Relaxed structures: P-6m2 NbN(10-10) on Fm-3m GeTe(100)

2 cells of NbN(10-10) on 1 of GeTe(100), with [1-21-3] along [011]; the film is strained by +3.5% and +0.8% in the plane and −1.1% along its normal. The learned potential PET-MAD placed the film on the substrate, for up to three pairs of terminations. DFT then relaxed up to 6 Å on each side of the interface, with the rest of the substrate held and the rest of the film rigid, and the same atoms of each slab alone.

The interface (8 Ge, 10 N, 10 Nb and 8 Te atoms), relaxed in r2SCAN+rVV10:
36
Lattice="4.2036 0 0 0 4.2036 0 0 0 48" pbc="T T F"
Te 0.001 4.084 6.849
Ge 2.103 2.269 7.021
Ge 4.2 0.091 9.683
Te 2.103 2.001 9.803
Te 0 0 12.825
Ge 2.102 2.102 12.825
Ge 0 0 15.798
Te 2.102 2.102 15.798
Te 0 0 18.77
Ge 2.102 2.102 18.77
Ge 0 0 21.742
Te 2.102 2.102 21.742
Te 0.018 0.053 24.665
Ge 2.137 2.378 24.732
Te 2.149 1.74 27.52
Ge 0.044 3.176 28.498
N 0.035 2.299 30.344
N 2.131 0.148 30.428
Nb 0.03 0.191 31.027
Nb 2.132 2.291 31.024
N 1.082 1.244 32.741
N 3.19 3.33 32.75
Nb 3.186 1.236 33.584
Nb 1.086 3.336 33.584
N 2.137 0.183 35.279
N 0.035 2.285 35.279
Nb 0.032 0.184 36.119
Nb 2.134 2.286 36.119
N 1.081 1.237 37.798
N 3.183 3.339 37.798
Nb 3.183 1.237 38.655
Nb 1.081 3.338 38.655
N 2.134 0.186 40.346
N 0.032 2.288 40.346
Nb 0.034 0.19 41.119
Nb 2.136 2.292 41.119

The strained slab of P-6m2 NbN(10-10) alone (10 N and 10 Nb atoms), relaxed in r2SCAN+rVV10:
20
Lattice="4.2036 0 0 0 4.2036 0 0 0 24" pbc="T T F"
N 2.146 0.182 6.68
N 0.044 2.284 6.68
Nb 0.044 0.182 7.241
Nb 2.146 2.284 7.241
N 1.095 1.233 9.012
N 3.197 3.335 9.012
Nb 3.197 1.233 9.828
Nb 1.095 3.335 9.828
N 2.147 0.182 11.526
N 0.045 2.284 11.526
Nb 0.042 0.183 12.367
Nb 2.143 2.284 12.367
N 1.091 1.235 14.045
N 3.193 3.337 14.045
Nb 3.193 1.235 14.902
Nb 1.091 3.337 14.902
N 2.144 0.184 16.594
N 0.042 2.286 16.594
Nb 0.044 0.188 17.366
Nb 2.146 2.29 17.366
